Relaxed point defects in AlYI6 (Fdd2)

Each is one defect in a periodic cell, named by the atoms that it adds and removes. Nearby atoms may have rearranged, and its site needn't be the most stable one. Unless it was free, the lattice is the bulk crystal's, which may come from another functional.

One I vacancy (Al6I35Y6, charge +1), relaxed in r2SCAN+rVV10:
47
Lattice="0 11.9061 0 12.5324 5.9531 0 0 5.9531 -12.5694" pbc="T T T"
I 2.169 11.822 -12.403
I 10.523 11.803 -12.404
I 6.173 11.949 -12.399
I 6.326 17.769 -12.444
I 1.998 17.928 -12.398
I 10.171 18.12 -12.343
Al 8.276 17.422 -10.593
Al 0.004 5.962 -10.486
Al 4.162 11.89 -10.476
I 4.08 14.673 -10.475
I 8.438 14.85 -10.494
I 0.023 15.059 -10.502
I 4.301 9.126 -10.45
I 12.437 14.67 -10.433
I 6.433 17.946 -8.687
I 10.261 17.896 -8.619
I 1.988 5.896 -8.545
I 2.168 11.928 -8.532
I 6.16 11.876 -8.52
I 10.519 11.861 -8.529
Y 2.109 8.915 -8.367
Y 6.21 14.871 -8.366
Y 10.762 20.822 -8.133
I 8.525 9.035 -6.163
I 8.26 14.881 -6.16
I 4.107 8.863 -6.119
I 0.091 9.002 -6.13
I 4.24 15.036 -6.144
I 0.117 2.941 -5.961
I 6.173 12.151 -4.268
I 6.341 5.785 -4.19
I 2.018 6.175 -4.179
Al 2.09 8.931 -4.183
I 2.174 11.698 -4.165
Al 6.254 14.943 -4.203
I 10.391 18.121 -4.183
Al 10.454 8.948 -4.057
I 10.557 11.701 -4.138
I 4.261 14.857 -2.28
I 8.253 14.943 -2.275
I 0.075 8.895 -2.242
I 8.403 8.925 -2.238
I 4.076 8.972 -2.234
Y 8.288 11.943 -2.189
Y 4.175 5.965 -2.086
I 12.396 8.973 -2.12
Y 0.014 11.894 -2.082

One I vacancy (Al6I35Y6, charge -1), loosely relaxed in r2SCAN+rVV10:
47
Lattice="0 11.9061 0 12.5324 5.9531 0 0 5.9531 -12.5694" pbc="T T T"
I 2.195 11.83 -12.406
I 6.118 11.961 -12.374
I 6.342 17.789 -12.375
I 10.32 17.91 -12.417
Al 0.13 5.979 -10.968
I 0.118 14.853 -10.563
I 12.507 14.952 -10.524
I 4.285 9.158 -10.404
Al 4.163 11.89 -10.418
I 4.126 14.667 -10.448
I 8.459 15.099 -10.45
Al 8.38 17.868 -10.418
I 8.292 20.607 -10.421
I 2.201 5.968 -8.895
I 10.686 11.953 -8.868
I 2.249 11.946 -8.457
I 6.247 11.882 -8.525
I 6.369 17.894 -8.486
I 10.341 17.851 -8.489
Y 10.611 20.898 -8.477
Y 1.999 8.894 -8.41
Y 6.29 14.882 -8.377
I 8.566 9.024 -6.19
I 12.518 8.94 -6.107
I 4.002 8.984 -6.057
I 8.278 14.795 -6.122
I 4.277 14.946 -6.121
I 0.094 9.035 -6.047
I 6.36 5.722 -4.152
Al 10.479 8.886 -4.205
I 6.17 12.082 -4.196
Al 6.264 14.851 -4.191
I 10.469 18.069 -4.201
I 2.023 6.208 -4.15
Al 2.081 9.01 -4.082
I 10.554 11.672 -4.115
I 2.077 11.736 -3.805
I 8.403 8.864 -2.318
I 8.242 14.832 -2.283
I 4.123 8.948 -2.165
I 4.268 14.84 -2.233
Y 4.176 5.94 -2.076
I 0.11 8.881 -2.093
I 12.411 8.906 -2.138
Y 8.321 11.84 -2.083
Y 12.301 17.817 -1.679
I 9.905 5.757 -0.154

One Y vacancy (Al6I36Y5, charge -3), loosely relaxed in r2SCAN+rVV10:
47
Lattice="0 11.9061 0 12.5324 5.9531 0 0 5.9531 -12.5694" pbc="T T T"
I 2.163 11.844 -12.398
I 6.131 11.94 -12.423
I 10.53 11.886 -12.409
I 6.407 17.826 -12.428
I 2.008 17.878 -12.411
I 10.377 17.924 -12.393
Al 0.006 5.953 -10.76
I 4.23 9.123 -10.459
Al 4.155 11.868 -10.47
I 4.101 14.661 -10.453
I 12.495 14.733 -10.464
I 0.042 15.031 -10.46
I 8.434 15.101 -10.46
Al 8.378 17.897 -10.471
I 8.299 20.644 -10.458
I 6.215 11.874 -8.551
I 1.978 5.896 -8.509
I 2.225 11.911 -8.505
I 10.564 11.965 -8.502
I 6.32 17.894 -8.546
I 10.304 17.859 -8.51
Y 6.269 14.883 -8.387
Y 2.055 8.855 -8.318
Y 10.476 9.008 -8.322
I 8.444 9.043 -6.15
I 12.522 20.765 -6.158
I 4.087 8.832 -6.145
I 0.024 9.026 -6.144
I 8.252 14.827 -6.13
I 4.29 14.943 -6.128
I 6.339 5.73 -4.153
I 2.013 6.167 -4.219
I 2.161 11.693 -4.187
I 10.532 11.693 -4.21
I 6.214 12.122 -4.161
I 10.391 18.073 -4.204
Al 10.607 8.74 -4.059
Al 6.273 14.879 -4.132
Al 1.941 9.123 -4.041
I 0.134 8.914 -2.199
I 4.165 8.948 -2.218
I 8.379 8.903 -2.231
I 12.406 8.946 -2.206
I 4.257 14.847 -2.242
I 8.293 14.911 -2.249
Y 4.092 5.975 -2.139
Y 8.45 11.872 -2.137

One Y vacancy (Al6I36Y5, charge -2, atomic moments summing to 0.7 μB), relaxed in r2SCAN+rVV10:
47
Lattice="0 11.9061 0 12.5324 5.9531 0 0 5.9531 -12.5694" pbc="T T T"
I 2.174 11.836 -12.403
I 6.166 11.942 -12.4
I 10.594 11.95 -12.444
I 1.964 17.829 -12.45
I 6.38 17.825 -12.413
I 10.365 17.927 -12.404
Al 0.025 5.958 -10.692
I 4.239 9.117 -10.453
Al 4.162 11.872 -10.463
I 4.093 14.657 -10.454
I 12.51 14.731 -10.479
I 0.034 15.046 -10.479
I 8.44 15.106 -10.461
Al 8.372 17.893 -10.467
I 8.293 20.654 -10.46
I 1.982 5.899 -8.543
I 2.212 11.915 -8.511
I 6.195 11.873 -8.532
I 10.566 11.965 -8.549
I 6.337 17.902 -8.533
I 10.323 17.853 -8.517
Y 6.266 14.886 -8.387
Y 2.059 8.873 -8.333
Y 10.473 8.988 -8.338
I 4.069 8.836 -6.104
I 12.503 8.872 -6.144
I 0.034 8.987 -6.139
I 8.458 9.045 -6.119
I 8.261 14.821 -6.128
I 4.281 14.954 -6.122
I 6.363 5.737 -4.163
I 2.021 6.171 -4.176
I 2.105 11.684 -4.175
I 10.532 11.678 -4.176
I 6.185 12.119 -4.168
Al 6.275 14.882 -4.154
I 10.431 18.069 -4.2
Al 10.533 8.77 -4.105
Al 1.995 9.075 -4.087
I 8.292 14.905 -2.254
I 8.37 8.888 -2.239
I 12.342 8.867 -2.198
I 0.18 8.976 -2.197
I 4.16 8.968 -2.223
I 4.263 14.857 -2.249
Y 4.148 5.984 -2.109
Y 8.4 11.87 -2.115

One Al vacancy (Al5I36Y6, charge -3), relaxed in r2SCAN+rVV10:
47
Lattice="0 11.9061 0 12.5324 5.9531 0 0 5.9531 -12.5694" pbc="T T T"
I 2.181 11.832 -12.417
I 6.152 11.985 -12.397
I 6.38 17.79 -12.4
I 10.351 17.935 -12.418
I 4.275 9.139 -10.469
I 0.097 14.835 -10.467
I 12.427 14.92 -10.464
I 8.262 20.627 -10.462
Al 4.133 11.868 -10.406
I 4.072 14.654 -10.439
I 8.456 15.107 -10.442
Al 8.399 17.896 -10.409
Y 1.961 8.712 -8.505
Y 10.573 9.142 -8.5
I 2.258 11.863 -8.46
I 6.206 11.877 -8.539
I 6.329 17.892 -8.539
I 10.268 17.904 -8.459
I 2.26 5.861 -8.388
I 10.269 11.993 -8.376
Y 6.265 14.884 -8.407
I 0.057 8.937 -6.135
I 4.043 8.95 -6.115
I 8.491 8.902 -6.115
I 12.48 8.93 -6.138
I 8.238 14.842 -6.111
I 4.295 14.934 -6.11
I 6.358 5.752 -4.158
I 2.044 6.168 -4.176
Al 10.479 8.851 -4.239
Al 2.06 9.006 -4.237
I 2.063 11.722 -4.202
I 10.489 11.687 -4.175
I 6.173 12.099 -4.16
Al 6.268 14.88 -4.171
I 10.484 18.043 -4.196
I 0.133 8.891 -2.253
I 8.438 8.873 -2.254
I 4.107 8.978 -2.257
I 4.278 14.878 -2.258
I 8.26 14.887 -2.256
I 12.401 8.973 -2.248
Y 4.165 5.99 -2.082
Y 8.368 11.862 -2.084
Y 0.008 11.908 -1.807
I 10.296 5.787 -0.039
I 2.25 12.076 -0.033

One Al vacancy (Al5I36Y6, charge -2, atomic moments summing to 0.6 μB), relaxed in r2SCAN+rVV10:
47
Lattice="0 11.9061 0 12.5324 5.9531 0 0 5.9531 -12.5694" pbc="T T T"
I 2.171 11.823 -12.409
I 6.162 11.978 -12.391
I 6.367 17.792 -12.394
I 10.363 17.94 -12.411
I 4.278 9.131 -10.479
I 8.263 20.637 -10.479
Al 4.149 11.867 -10.428
I 4.097 14.648 -10.45
I 12.414 14.789 -10.412
I 0.139 14.982 -10.387
I 8.442 15.119 -10.447
Al 8.382 17.899 -10.432
Y 2.024 8.728 -8.462
Y 10.504 9.14 -8.457
I 2.233 11.848 -8.491
I 6.184 11.873 -8.522
I 6.349 17.903 -8.519
I 10.312 17.918 -8.503
I 2.267 5.839 -8.434
I 10.266 12.016 -8.447
Y 6.266 14.883 -8.388
I 0.075 8.937 -6.144
I 4.061 8.912 -6.119
I 8.474 8.926 -6.118
I 12.456 8.927 -6.146
I 8.25 14.835 -6.111
I 4.285 14.944 -6.11
I 6.362 5.75 -4.155
I 2.043 6.161 -4.18
Al 10.473 8.868 -4.219
Al 2.062 8.983 -4.219
I 2.083 11.706 -4.204
I 10.488 11.685 -4.183
I 6.166 12.098 -4.162
Al 6.269 14.88 -4.167
I 10.461 18.05 -4.201
I 0.125 8.882 -2.252
I 12.408 8.975 -2.253
I 4.277 14.876 -2.256
I 8.26 14.889 -2.25
I 8.446 8.871 -2.24
I 4.094 8.981 -2.244
Y 4.173 5.986 -2.084
Y 8.356 11.866 -2.089
Y 0.003 11.904 -1.87
I 10.319 5.768 -0.034
I 2.199 12.111 -0.02

One interstitial I atom (Al6I37Y6, charge +1), relaxed in r2SCAN+rVV10:
49
Lattice="0 11.9061 0 12.5324 5.9531 0 0 5.9531 -12.5694" pbc="T T T"
I 10.562 11.888 -12.416
I 2.116 12.063 -12.358
I 6.07 12.118 -12.394
I 10.365 17.989 -12.357
I 6.4 17.876 -12.338
I 1.714 7.027 -12.113
I 4.238 9.298 -10.42
Al 4.154 12.066 -10.399
I 8.353 15.134 -10.435
I 0.038 15.227 -10.444
Al 8.35 17.914 -10.419
I 8.263 20.686 -10.413
I 4.074 14.796 -10.291
I 12.156 14.834 -10.339
Al 12.178 11.959 -10.211
I 1.773 6.048 -8.483
I 6.126 11.956 -8.462
I 2.099 12.07 -8.506
I 10.323 17.844 -8.477
I 6.335 17.965 -8.471
Y 1.975 9.086 -8.443
I 10.242 11.966 -8.418
Y 10.391 8.922 -8.315
Y 6.283 14.963 -8.253
I 3.976 8.789 -6.278
I 12.442 14.921 -6.242
I 8.404 8.922 -6.054
I 12.415 8.89 -6.119
I 8.282 14.881 -6.018
I 4.254 14.986 -6.024
I 2.067 11.642 -4.461
Al 1.904 8.891 -4.413
I 1.944 6.133 -4.233
I 10.469 11.693 -4.189
I 6.3 5.743 -4.055
Al 10.41 8.918 -4.145
I 6.175 12.124 -4.131
Al 6.268 14.879 -4.117
I 10.423 18.073 -4.059
I 4.266 8.838 -2.628
I 0.008 8.9 -2.404
I 12.433 8.992 -2.273
I 8.453 8.907 -2.16
I 4.214 14.776 -2.156
I 8.216 14.931 -2.158
Y 4.047 5.822 -2.053
Y 0.186 11.923 -2.084
Y 8.375 11.916 -2.053
I 2.992 10.836 -0.802

One interstitial Y atom (Al6I36Y7, charge +3), loosely relaxed in r2SCAN+rVV10:
49
Lattice="0 11.9061 0 12.5324 5.9531 0 0 5.9531 -12.5694" pbc="T T T"
I 2.084 11.895 -12.479
I 10.451 17.875 -12.485
I 10.505 11.888 -12.384
I 6.079 12.01 -12.37
I 6.449 17.766 -12.38
I 2.018 17.877 -12.381
Al 8.544 17.681 -10.655
I 4.134 9.079 -10.598
Al 3.986 12.088 -10.641
I 8.389 20.683 -10.586
Al 12.526 11.901 -10.479
I 12.44 14.69 -10.488
I 0.079 15.063 -10.491
I 4.103 14.761 -10.424
I 8.421 15.006 -10.436
I 2.249 11.922 -8.558
I 6.234 11.921 -8.569
I 6.292 17.84 -8.572
I 10.275 17.838 -8.566
I 1.968 5.899 -8.515
I 10.548 11.955 -8.523
Y 6.263 8.926 -8.421
Y 1.941 8.887 -8.349
Y 6.269 14.878 -8.29
Y 10.587 20.871 -8.346
I 4.208 8.781 -6.295
I 8.318 9.09 -6.295
I 4.251 14.945 -6.113
I 8.287 14.856 -6.113
I 12.465 8.874 -6.021
I 0.068 9.003 -6.024
I 6.356 5.756 -4.18
I 1.99 6.235 -4.216
I 10.546 11.633 -4.21
I 6.188 12.115 -4.2
Al 6.269 14.891 -4.167
I 2.147 11.59 -4.142
I 10.388 18.183 -4.143
Al 1.783 8.907 -3.822
Al 10.75 8.959 -3.817
I 4.023 8.944 -2.28
I 8.503 8.92 -2.283
Y 4.167 5.915 -2.15
Y 8.364 11.951 -2.155
I 4.274 14.825 -2.241
I 8.262 14.95 -2.237
I 12.406 14.823 -2.052
I 0.122 3.04 -2.043
Y -0.001 11.906 -2.026

One interstitial Y atom (Al6I36Y7, charge +2, atomic moments summing to 0.5 μB), loosely relaxed in r2SCAN+rVV10:
49
Lattice="0 11.9061 0 12.5324 5.9531 0 0 5.9531 -12.5694" pbc="T T T"
I 10.495 17.869 -12.563
I 2.083 11.904 -12.486
I 6.365 17.701 -12.51
I 10.518 11.869 -12.38
I 6.067 12.019 -12.358
I 2.009 17.902 -12.364
Al 8.582 17.569 -10.674
I 4.112 9.079 -10.573
Al 3.962 12.171 -10.64
I 12.409 14.685 -10.473
I 0.098 15.087 -10.478
I 8.403 20.776 -10.546
Al 12.52 11.903 -10.432
I 4.082 14.811 -10.438
I 8.418 14.856 -10.426
I 2.199 11.97 -8.576
I 1.975 5.944 -8.49
Y 6.284 8.902 -8.468
I 6.144 11.9 -8.522
I 10.576 11.904 -8.479
I 10.467 17.812 -8.496
I 6.212 17.87 -8.52
Y 1.926 8.938 -8.329
Y 6.291 14.913 -8.321
Y 10.576 20.772 -8.328
I 4.208 8.872 -6.329
I 8.291 9.025 -6.317
I 4.252 14.921 -6.113
I 8.301 14.865 -6.123
I 12.499 8.9 -6.003
I 0.039 9.011 -6.01
I 6.352 5.755 -4.199
I 1.987 6.236 -4.213
I 10.532 11.633 -4.234
I 6.204 12.118 -4.246
Al 6.277 14.877 -4.197
I 2.124 11.599 -4.128
I 10.443 18.177 -4.147
Al 1.773 8.906 -3.821
Al 10.772 8.976 -3.825
I 8.529 8.901 -2.285
I 4.018 8.958 -2.27
I 4.271 14.836 -2.258
I 8.258 14.944 -2.261
Y 4.191 5.927 -2.157
Y 8.336 11.933 -2.119
I 0.137 3.045 -2.033
Y 0.002 11.918 -2.007
I 12.401 14.832 -2.046

One interstitial Al atom (Al7I36Y6, charge +3), loosely relaxed in r2SCAN+rVV10:
49
Lattice="0 11.9061 0 12.5324 5.9531 0 0 5.9531 -12.5694" pbc="T T T"
I 2.256 11.811 -12.367
I 6.403 17.801 -12.391
I 1.904 17.951 -12.409
I 10.327 17.864 -12.349
I 4.14 14.573 -10.537
I 0.015 15.172 -10.547
Al 8.362 17.477 -10.521
I 8.197 9.006 -10.437
I 4.226 9.209 -10.394
I 12.481 14.63 -10.423
I 8.44 14.862 -10.417
Al 0.273 5.963 -10.202
Al 3.886 11.896 -10.133
I 6.408 17.913 -8.63
I 10.274 17.872 -8.58
I 6.052 11.891 -8.475
I 10.654 11.97 -8.526
I 2.206 5.892 -8.441
I 1.942 11.964 -8.381
Y 6.216 14.905 -8.368
Y 2.065 8.923 -8.277
Y 10.578 8.965 -8.29
I 4.048 14.926 -6.259
I 8.468 9.11 -6.19
I 4.12 8.868 -6.096
I 12.515 8.932 -6.078
I 0.066 8.959 -6.059
I 8.17 14.824 -6.083
Al 5.937 14.917 -4.44
I 10.38 18.087 -4.319
I 6.318 5.676 -4.246
I 2.01 6.126 -4.193
Al 2.124 8.91 -4.18
Al 10.446 8.943 -4.193
I 2.233 11.696 -4.188
I 10.55 11.726 -4.131
I 6.204 12.203 -4.14
I 8.358 8.853 -2.345
Y 0.031 11.856 -2.257
Y 4.126 5.97 -2.174
I 0.171 8.863 -2.194
I 12.359 8.914 -2.194
I 4.145 8.95 -2.235
I 4.354 14.869 -2.228
I 8.622 14.956 -2.173
Y 8.382 11.781 -2.095
Al 8.407 4.423 -0.025
I 6.412 6.061 -0.014
I 10.36 6.084 -0.006

I in place of one Y atom (Al6I37Y5, charge +2), loosely relaxed in r2SCAN+rVV10:
48
Lattice="0 11.9061 0 12.5324 5.9531 0 0 5.9531 -12.5694" pbc="T T T"
I 10.548 11.84 -12.449
I 2.203 11.868 -12.406
I 6.251 11.984 -12.361
I 6.292 17.779 -12.376
I 1.991 17.908 -12.433
I 10.331 17.907 -12.412
I 4.263 9.16 -10.465
Al 4.202 11.932 -10.453
I 4.122 14.68 -10.465
I 12.437 14.655 -10.488
I 0.089 15.105 -10.468
I 8.414 15.087 -10.479
Al 8.332 17.836 -10.459
I 8.268 20.61 -10.471
Al 12.528 11.903 -10.412
I 2.087 5.953 -8.666
I 10.44 11.919 -8.662
I 6.16 11.877 -8.496
I 2.155 11.993 -8.522
I 10.384 17.778 -8.536
I 6.372 17.904 -8.503
Y 2.08 9.011 -8.416
Y 6.272 14.888 -8.358
Y 10.441 20.76 -8.414
I 0.146 8.945 -6.084
I 4.101 8.934 -6.125
I 8.432 8.904 -6.121
I 12.401 8.905 -6.108
I 8.291 14.811 -6.114
I 4.255 14.984 -6.113
I 6.357 5.751 -4.194
Al 2.196 8.884 -4.21
Al 10.362 8.963 -4.225
I 2.203 11.729 -4.175
I 6.192 12.1 -4.222
Al 6.274 14.883 -4.199
I 10.38 18.025 -4.202
I 2.001 6.171 -4.082
I 10.538 11.672 -4.098
I 8.439 8.852 -2.26
I 4.133 8.988 -2.262
I 0.165 8.909 -2.217
I 12.398 8.936 -2.232
I 4.282 14.853 -2.239
I 8.27 14.899 -2.244
I 0.014 11.898 -2.119
Y 4.275 5.95 -2.032
Y 8.268 11.888 -2.047

I in place of one Y atom (Al6I37Y5, charge -2), relaxed in r2SCAN+rVV10:
48
Lattice="0 11.9061 0 12.5324 5.9531 0 0 5.9531 -12.5694" pbc="T T T"
I 6.168 11.966 -12.498
I 10.359 17.942 -12.531
I 2.217 11.819 -12.388
I 6.357 17.857 -12.435
I 1.996 18.061 -12.278
I 10.406 12.311 -12.087
I 8.391 20.714 -10.623
Al 0.133 6.106 -10.468
Al 4.235 11.945 -10.493
I 4.13 14.727 -10.543
I 8.45 15.199 -10.485
Al 8.409 17.987 -10.539
I 4.334 9.187 -10.433
I 12.522 14.887 -10.363
I 0.081 15.218 -10.323
I 6.275 11.971 -8.633
I 10.368 17.948 -8.62
I 6.381 17.976 -8.576
I 2.291 12.025 -8.508
I 2.102 6.024 -8.422
I 10.689 12.084 -8.357
Y 6.266 14.979 -8.43
Y 2.155 9.002 -8.345
Y 10.379 9.083 -8.273
I 8.151 9.123 -6.441
I 12.517 8.873 -6.157
I 0.114 9.077 -6.174
I 8.24 14.785 -6.173
I 4.252 14.895 -6.187
I 4.15 8.959 -6.086
I 2.175 5.995 -4.404
I 10.265 18.211 -4.435
I 10.425 11.487 -4.277
I 6.318 5.687 -4.209
Al 2.151 9.141 -4.23
I 6.125 12.054 -4.24
Al 6.197 14.819 -4.207
Al 10.794 8.749 -3.924
I 1.969 11.662 -3.931
I 0.28 8.112 -2.512
I 8.395 8.822 -2.25
I 4.212 14.789 -2.279
I 8.174 14.812 -2.341
Y 4.116 5.897 -2.175
I 4.13 8.896 -2.241
Y 8.308 11.776 -2.175
I 12.528 8.91 -2.081
I 11.497 16.22 -1.259

I in place of one Y atom (Al6I37Y5, charge -4), loosely relaxed in r2SCAN+rVV10:
48
Lattice="0 11.9061 0 12.5324 5.9531 0 0 5.9531 -12.5694" pbc="T T T"
I 10.486 11.867 -12.453
I 5.944 12.175 -12.472
I 6.579 17.787 -12.52
I 10.495 17.902 -12.27
I 1.973 17.992 -12.313
I 2.086 11.688 -12.216
Al 12.439 11.853 -10.746
Al 8.388 17.881 -10.501
I 8.362 20.63 -10.511
I 4.306 9.165 -10.44
Al 4.132 11.955 -10.421
I 12.342 14.76 -10.432
I 8.394 15.072 -10.408
I 12.505 21.007 -10.43
I 4.02 14.754 -10.344
I 6.222 11.938 -8.577
I 6.251 17.912 -8.643
I 1.912 5.942 -8.473
Y 2.002 8.889 -8.457
I 10.533 11.928 -8.531
I 10.255 17.833 -8.46
I 2.244 11.935 -8.437
Y 6.266 14.944 -8.293
Y 10.379 8.962 -8.18
I 4.192 8.948 -6.41
I 8.062 8.957 -6.428
I 0.047 14.578 -6.238
I 0.22 9.215 -6.092
I 4.209 14.941 -6.126
I 8.209 15.065 -6.031
I 2.125 6.263 -4.549
I 10.507 11.229 -4.543
Al 2.519 9.19 -4.239
I 6.103 5.828 -4.131
I 2.341 11.759 -4.093
I 6.34 12.369 -4.053
I 10.273 18.214 -4.114
Al 6.03 15.078 -3.941
Al 10.724 8.757 -3.627
I 10.788 14.379 -2.955
I 4.994 9.045 -2.832
I 3.84 3.277 -2.317
Y 8.826 12.387 -2.202
Y 3.768 6.401 -2.099
I 0.141 3.041 -2.038
I 8.616 9.24 -2.002
I 1.645 8.666 -1.734
I 7.543 15.174 -1.715

I in place of one Y atom (Al6I37Y5, charge +1, atomic moments summing to 0.7 μB), relaxed in r2SCAN+rVV10:
48
Lattice="0 11.9061 0 12.5324 5.9531 0 0 5.9531 -12.5694" pbc="T T T"
I 1.835 17.945 -12.465
I 2.194 11.894 -12.416
I 6.221 11.997 -12.387
I 6.306 17.802 -12.375
I 10.337 17.929 -12.387
I 10.308 11.872 -12.119
I 4.261 9.161 -10.534
Al 4.201 11.927 -10.471
I 4.118 14.683 -10.467
I 0.028 15.098 -10.461
I 8.413 15.103 -10.462
Al 12.356 11.929 -10.394
I 12.38 14.7 -10.435
Al 8.338 17.85 -10.437
I 8.256 20.612 -10.418
I 2.066 5.932 -8.763
Y 2.095 8.967 -8.452
I 6.175 11.864 -8.517
I 2.193 11.964 -8.546
I 10.359 17.794 -8.504
I 6.357 17.892 -8.506
Y 6.275 14.875 -8.361
Y 10.45 20.792 -8.357
I 10.546 11.935 -8.339
I 4.17 8.684 -6.254
I 0.157 8.919 -6.15
I 8.425 8.915 -6.096
I 12.445 8.864 -6.06
I 8.303 14.841 -6.124
I 4.278 14.986 -6.114
I 2.404 11.635 -4.466
Al 2.277 8.966 -4.31
I 6.367 5.732 -4.183
Al 10.382 8.943 -4.198
I 6.264 12.101 -4.24
Al 6.299 14.875 -4.191
I 10.385 18.022 -4.224
I 1.968 6.211 -4.06
I 10.53 11.674 -4.1
I 0.221 9.013 -2.288
I 4.216 8.98 -2.327
I 4.286 14.839 -2.26
I 8.429 8.853 -2.24
I 12.352 8.936 -2.173
I 8.29 14.904 -2.235
Y 4.246 5.954 -2.059
I 12.505 17.877 -2.137
Y 8.299 11.887 -2.038

I in place of one Y atom (Al6I37Y5, charge -1, atomic moments summing to 0.7 μB), loosely relaxed in r2SCAN+rVV10:
48
Lattice="0 11.9061 0 12.5324 5.9531 0 0 5.9531 -12.5694" pbc="T T T"
I 6.18 11.946 -12.474
I 10.349 17.953 -12.49
I 2.202 11.792 -12.393
I 6.361 17.838 -12.428
I 1.908 18.095 -12.31
I 10.358 12.381 -12.093
I 8.334 20.726 -10.552
I 4.318 9.163 -10.464
Al 4.236 11.925 -10.492
I 4.126 14.705 -10.547
I 0.026 15.253 -10.478
Al 8.387 17.965 -10.524
Al 0.094 6.161 -10.425
I 8.437 15.193 -10.45
I 12.524 14.903 -10.311
I 6.292 11.948 -8.618
I 10.381 17.952 -8.617
I 2.082 5.991 -8.457
I 2.299 12.012 -8.512
I 6.396 17.969 -8.544
Y 10.433 9.066 -8.365
I 10.67 12.071 -8.373
Y 6.242 14.96 -8.414
Y 2.199 8.992 -8.325
I 8.239 14.8 -6.167
I 4.235 14.902 -6.187
I 12.476 20.703 -6.203
I 4.245 8.954 -6.13
I 8.436 8.952 -6.141
I 0.177 9.061 -6.126
I 2.139 6.113 -4.361
I 6.151 12.059 -4.253
I 10.291 18.048 -4.323
I 6.305 5.675 -4.211
Al 2.257 9.062 -4.235
I 10.469 11.621 -4.244
Al 6.204 14.818 -4.228
Al 10.543 8.804 -4.125
I 2.047 11.599 -3.908
I 0.298 8.274 -2.401
I 8.365 8.835 -2.263
I 12.376 8.827 -2.298
I 4.206 14.762 -2.295
I 8.165 14.827 -2.313
I 4.191 8.867 -2.237
Y 8.323 11.806 -2.17
Y 4.136 5.859 -2.135
I 11.472 16.485 -1.431

I in place of one Al atom (Al5I37Y6, charge +2), relaxed in r2SCAN+rVV10:
48
Lattice="0 11.9061 0 12.5324 5.9531 0 0 5.9531 -12.5694" pbc="T T T"
I 2.17 11.855 -12.394
I 6.193 11.969 -12.414
I 6.322 17.79 -12.418
I 10.347 17.896 -12.393
I 4.242 9.137 -10.485
Al 4.204 11.93 -10.503
I 12.522 11.886 -10.463
I 4.112 14.688 -10.484
I 8.393 15.054 -10.505
Al 8.308 17.814 -10.505
I 8.275 20.596 -10.464
I 0.051 14.858 -10.424
I 12.451 14.865 -10.4
I 6.141 11.862 -8.519
I 2.184 12.01 -8.508
I 10.352 17.719 -8.518
I 6.379 17.887 -8.516
I 2.17 5.923 -8.417
I 10.303 11.877 -8.445
Y 6.265 14.873 -8.359
Y 2.212 9.051 -8.287
Y 10.317 20.668 -8.275
I 4.166 8.792 -6.085
I 12.395 8.872 -6.11
I 0.126 8.983 -6.123
I 8.359 9.068 -6.078
I 8.28 14.806 -6.126
I 4.247 14.959 -6.13
I 6.33 5.735 -4.189
I 2 6.128 -4.172
I 2.23 11.669 -4.227
I 10.533 11.719 -4.151
I 6.198 12.121 -4.198
Al 6.263 14.879 -4.182
I 10.283 18.083 -4.215
Al 2.107 8.862 -4.145
Al 10.421 8.986 -4.129
Y 12.529 17.849 -2.298
I 0.081 8.893 -2.236
I 4.079 8.945 -2.222
I 8.442 8.91 -2.216
I 12.442 8.946 -2.22
I 4.261 14.827 -2.241
I 8.261 14.93 -2.24
Y 4.184 5.92 -2.091
Y 8.334 11.933 -2.09
I 10.404 5.9 -0.009
I 2.118 11.961 -0.017

I in place of one Al atom (Al5I37Y6, charge -2), loosely relaxed in r2SCAN+rVV10:
48
Lattice="0 11.9061 0 12.5324 5.9531 0 0 5.9531 -12.5694" pbc="T T T"
I 6.189 12.058 -12.452
I 2.229 11.989 -12.447
I 6.4 17.833 -12.256
I 10.297 18.098 -12.324
I 12.303 11.941 -11.278
I 4.218 9.212 -10.585
I 4.131 14.71 -10.481
Al 4.195 11.941 -10.449
I 8.476 15.132 -10.39
I 12.376 15.573 -10.343
Al 8.369 17.938 -10.305
I 8.211 8.766 -10.23
I 0.064 14.409 -10.083
I 2.01 6.049 -9.154
Y 1.95 8.98 -8.558
I 6.287 11.891 -8.601
I 6.187 17.861 -8.473
I 2.423 11.979 -8.378
Y 6.273 14.88 -8.388
Y 10.491 9.036 -8.228
I 10.066 17.866 -8.215
I 10.236 11.91 -8.115
I 4.02 8.743 -6.296
I 0.061 8.806 -6.183
I 8.237 14.748 -6.103
I 4.261 14.923 -6.142
I 8.466 8.932 -5.881
I 12.473 8.891 -5.935
I 2.011 11.621 -4.359
Al 2.081 8.914 -4.323
I 6.395 5.749 -4.206
I 2.047 6.106 -4.218
Al 6.261 14.892 -4.2
I 6.157 12.105 -4.108
I 10.548 18.025 -4.068
Al 10.489 8.836 -4.035
I 10.544 11.661 -3.97
I 4.224 8.941 -2.488
I 4.276 14.901 -2.31
I 0.196 8.854 -2.23
I 8.229 14.867 -2.244
Y 4.202 5.989 -2.138
I 8.454 8.868 -2.063
I 12.428 8.878 -2.013
Y 8.319 11.856 -1.997
Y 0.228 11.837 -1.769
I 2.874 11.931 -0.57
I 9.992 5.591 -0.252
